Relaxed surfaces of Rh2Te (Pnma)

Miller indices refer to the conventional cell with roughly a = 5.8 Å, b = 4.2 Å, c = 8.0 Å. A slab's termination, or an adsorbate's site, needn't be the most stable one. Unless it was free, the lattice is the bulk crystal's, which may come from another functional.

A (210) slab (40 Rh and 20 Te atoms), relaxed in PBEsol:
60
Lattice="7.8201 0 0 0 10.093 0 0 0 25.5682" pbc="T T F"
Te 6.9 4.229 6.857
Te 4.83 9.276 6.857
Rh 6.193 1.784 7.761
Rh 5.538 6.83 7.761
Rh 4.642 4.156 7.978
Rh 7.088 9.202 7.978
Te 0.894 1.006 8.118
Te 3.016 6.052 8.118
Rh 3.468 0.717 8.41
Rh 0.442 5.763 8.41
Rh 1.848 3.283 8.622
Rh 2.062 8.33 8.622
Te 4.742 2.495 9.798
Te 6.988 7.542 9.798
Rh 6.167 4.982 10.137
Rh 5.563 10.028 10.137
Rh 7.357 2.259 10.175
Rh 4.373 7.305 10.175
Rh 3.307 4.694 10.492
Rh 0.603 9.74 10.492
Te 0.787 4.413 10.705
Te 3.123 9.46 10.705
Rh 2.483 1.884 10.931
Rh 1.428 6.93 10.931
Te 6.936 0.824 12.252
Rh 5.336 3.232 12.295
Te 4.794 5.871 12.252
Rh 6.394 8.278 12.295
Rh 4.432 0.523 12.726
Rh 7.298 5.569 12.726
Rh 0.522 2.962 12.842
Rh 3.388 8.009 12.842
Rh 1.426 0.253 13.273
Te 3.026 2.661 13.317
Rh 2.484 5.3 13.273
Te 0.884 7.707 13.317
Rh 6.393 1.601 14.638
Rh 5.338 6.648 14.638
Te 7.033 4.118 14.863
Te 4.697 9.165 14.863
Rh 4.513 3.838 15.076
Rh 7.217 8.884 15.076
Rh 3.447 1.226 15.393
Rh 1.653 3.55 15.431
Rh 0.463 6.273 15.393
Rh 2.257 8.596 15.431
Te 0.832 0.99 15.77
Te 3.078 6.036 15.77
Rh 5.758 0.202 16.946
Rh 5.972 5.248 16.946
Rh 7.378 2.768 17.158
Rh 4.352 7.815 17.158
Te 4.804 2.479 17.45
Te 6.926 7.526 17.45
Rh 3.178 4.376 17.59
Rh 0.732 9.422 17.59
Rh 2.282 1.701 17.808
Rh 1.628 6.748 17.808
Te 0.92 4.302 18.711
Te 2.99 9.349 18.711
